Relaxed structures: Fm-3m PbTe(111) on I4/mcm TlInSe2(100)

6 cells of PbTe(111) on 2 of TlInSe2(100), with [1-21] along [010]; the film is strained by +1.2% and −0.5% in the plane and −0.4% along its normal. The learned potential PET-MAD placed the film on the substrate, for up to three pairs of terminations. DFT then relaxed up to 6 Å on each side of the interface, with the rest of the substrate held and the rest of the film rigid, and the same atoms of each slab alone.

The interface (24 In, 36 Pb, 48 Se, 36 Te and 24 Tl atoms), relaxed in r2SCAN+rVV10:
168
Lattice="0 8.0701 0 -13.7324 0 0 0 0 60.48" pbc="T T F"
Se -6.873 1.442 6.612
Se -0.007 1.442 6.612
Se -10.309 6.632 6.61
Se -3.443 6.632 6.61
In -12.021 0.009 7.91
In -5.154 0.009 7.91
In -8.588 8.065 7.906
In -1.722 8.065 7.906
Tl -8.588 4.011 8.095
Tl -1.722 4.011 8.095
Tl -12.021 4.059 8.097
Tl -5.155 4.059 8.097
Se -10.299 1.412 9.349
Se -3.433 1.412 9.349
Se -6.868 6.66 9.348
Se -0.002 6.66 9.348
Se -6.866 2.636 10.618
Se 0 2.636 10.618
Se -10.299 5.432 10.618
Se -3.433 5.432 10.618
Tl -12.016 0 12.011
Tl -8.583 0 12.011
Tl -5.15 0 12.011
Tl -1.716 0 12.011
In -12.016 4.035 12.011
In -8.583 4.035 12.011
In -5.15 4.035 12.011
In -1.716 4.035 12.011
Se -10.299 2.634 13.412
Se -3.433 2.634 13.412
Se -6.866 5.436 13.412
Se 0 5.436 13.412
Se -6.866 1.401 14.645
Se 0 1.401 14.645
Se -10.299 6.669 14.645
Se -3.433 6.669 14.645
In -12.016 0 16.046
In -8.583 0 16.046
In -5.15 0 16.046
In -1.716 0 16.046
Tl -12.016 4.035 16.046
Tl -8.583 4.035 16.046
Tl -5.15 4.035 16.046
Tl -1.716 4.035 16.046
Se -10.299 1.401 17.447
Se -3.433 1.401 17.447
Se -6.866 6.669 17.447
Se 0 6.669 17.447
Se -6.866 2.634 18.68
Se 0 2.634 18.68
Se -10.299 5.436 18.68
Se -3.433 5.436 18.68
Tl -12.016 0 20.081
Tl -8.583 0 20.081
Tl -5.15 0 20.081
Tl -1.716 0 20.081
In -12.016 4.035 20.081
In -8.583 4.035 20.081
In -5.15 4.035 20.081
In -1.716 4.035 20.081
Se -10.299 2.634 21.482
Se -3.433 2.634 21.482
Se -6.866 5.436 21.482
Se 0 5.436 21.482
Se -6.866 1.401 22.715
Se 0 1.401 22.715
Se -10.299 6.669 22.715
Se -3.433 6.669 22.715
In -12.016 0 24.116
In -8.583 0 24.116
In -5.15 0 24.116
In -1.716 0 24.116
Tl -12.016 4.035 24.116
Tl -8.583 4.035 24.116
Tl -5.15 4.035 24.116
Tl -1.716 4.035 24.116
Se -10.303 1.377 25.541
Se -3.43 1.377 25.538
Se -6.867 6.689 25.53
Se -0.001 6.682 25.54
Se -6.856 2.667 26.743
Se -13.716 2.538 26.755
Se -10.332 5.481 26.763
Se -3.375 5.461 26.77
Tl -8.513 0.058 28.062
Tl -5.099 0.094 28.051
Tl -11.964 8.032 28.125
In -1.715 3.935 28.161
In -12.011 3.988 28.151
In -8.564 4.109 28.152
In -5.159 4.116 28.163
Tl -1.644 7.884 28.155
Se -10.22 2.58 29.447
Se -3.522 2.564 29.46
Se -6.866 5.574 29.465
Se -0.01 5.304 29.578
Pb -6.878 3.488 32.127
Pb -11.52 3.684 32.233
Pb -2.235 3.688 32.237
Te -11.466 1.004 33.528
Te -2.288 1.005 33.526
Te -9.112 5.041 33.504
Te -4.646 5.042 33.505
Te -6.878 0.883 33.602
Te -0.009 5.148 33.772
Pb -9.155 2.268 35.291
Pb -4.6 2.268 35.29
Pb -0.011 2.291 35.322
Pb -11.44 6.381 35.619
Pb -6.878 6.372 35.611
Pb -2.315 6.382 35.618
Te -11.44 3.735 37.344
Te -6.878 3.715 37.347
Te -2.316 3.735 37.344
Te -0.012 7.743 37.322
Te -9.149 7.76 37.34
Te -4.606 7.76 37.339
Pb -11.455 1.045 39.186
Pb -6.878 1.045 39.186
Pb -2.3 1.045 39.186
Pb -9.166 5.08 39.186
Pb -4.589 5.08 39.186
Pb -0.011 5.08 39.186
Te -9.166 2.39 41.057
Te -4.589 2.39 41.057
Te -0.011 2.39 41.057
Te -11.455 6.425 41.057
Te -6.878 6.425 41.057
Te -2.3 6.425 41.057
Pb -11.455 3.735 42.928
Pb -6.878 3.735 42.928
Pb -2.3 3.735 42.928
Pb -9.166 7.77 42.928
Pb -4.589 7.77 42.928
Pb -0.011 7.77 42.928
Te -11.455 1.045 44.798
Te -6.878 1.045 44.798
Te -2.3 1.045 44.798
Te -9.166 5.08 44.798
Te -4.589 5.08 44.798
Te -0.011 5.08 44.798
Pb -9.166 2.39 46.669
Pb -4.589 2.39 46.669
Pb -0.011 2.39 46.669
Pb -11.455 6.425 46.669
Pb -6.878 6.425 46.669
Pb -2.3 6.425 46.669
Te -11.455 3.735 48.54
Te -6.878 3.735 48.54
Te -2.3 3.735 48.54
Te -9.166 7.77 48.54
Te -4.589 7.77 48.54
Te -0.011 7.77 48.54
Pb -9.16 5.142 50.269
Pb -4.582 5.142 50.269
Pb -0.005 5.142 50.269
Pb -11.454 1.141 50.584
Pb -6.877 1.141 50.584
Pb -2.299 1.141 50.584
Te -9.169 2.389 52.327
Te -4.591 2.389 52.327
Te -0.014 2.389 52.327
Te -11.45 6.503 52.35
Te -6.872 6.503 52.35
Te -2.295 6.503 52.35
Pb -9.158 7.913 53.828
Pb -4.58 7.913 53.828
Pb -0.003 7.913 53.828

The strained slab of Fm-3m PbTe(111) alone (36 Pb and 36 Te atoms), relaxed in r2SCAN+rVV10:
72
Lattice="0 8.0701 0 -13.7324 0 0 0 0 35.84" pbc="T T F"
Pb -11.459 3.561 7.132
Pb -6.881 3.561 7.132
Pb -2.304 3.561 7.132
Te -9.17 5.025 8.523
Te -4.592 5.025 8.523
Te -0.015 5.025 8.523
Te -11.457 0.984 8.578
Te -6.88 0.984 8.578
Te -2.302 0.984 8.578
Pb -9.168 2.286 10.302
Pb -4.591 2.286 10.302
Pb -0.013 2.286 10.302
Pb -11.458 6.353 10.6
Pb -6.88 6.353 10.6
Pb -2.303 6.353 10.6
Te -11.458 3.731 12.344
Te -6.88 3.731 12.344
Te -2.303 3.731 12.344
Te -9.169 7.734 12.301
Te -4.592 7.734 12.301
Te -0.014 7.734 12.301
Pb -11.458 1.041 14.19
Pb -6.881 1.041 14.19
Pb -2.303 1.041 14.19
Pb -9.169 5.077 14.19
Pb -4.592 5.077 14.19
Pb -0.015 5.077 14.19
Te -9.169 2.386 16.061
Te -4.592 2.386 16.061
Te -0.015 2.386 16.061
Te -11.458 6.421 16.061
Te -6.881 6.421 16.061
Te -2.303 6.421 16.061
Pb -11.458 3.731 17.932
Pb -6.881 3.731 17.932
Pb -2.303 3.731 17.932
Pb -9.169 7.766 17.932
Pb -4.592 7.766 17.932
Pb -0.015 7.766 17.932
Te -11.458 1.041 19.802
Te -6.881 1.041 19.802
Te -2.303 1.041 19.802
Te -9.169 5.077 19.802
Te -4.592 5.077 19.802
Te -0.015 5.077 19.802
Pb -9.169 2.386 21.673
Pb -4.592 2.386 21.673
Pb -0.015 2.386 21.673
Pb -11.458 6.421 21.673
Pb -6.881 6.421 21.673
Pb -2.303 6.421 21.673
Te -11.458 3.731 23.544
Te -6.881 3.731 23.544
Te -2.303 3.731 23.544
Te -9.169 7.766 23.544
Te -4.592 7.766 23.544
Te -0.015 7.766 23.544
Pb -9.163 5.138 25.273
Pb -4.585 5.138 25.273
Pb -0.008 5.138 25.273
Pb -11.457 1.137 25.587
Pb -6.88 1.137 25.587
Pb -2.303 1.137 25.587
Te -9.172 2.386 27.331
Te -4.594 2.386 27.331
Te -0.017 2.386 27.331
Te -11.453 6.5 27.354
Te -6.875 6.5 27.354
Te -2.298 6.5 27.354
Pb -9.161 7.91 28.832
Pb -4.583 7.91 28.832
Pb -0.006 7.91 28.832
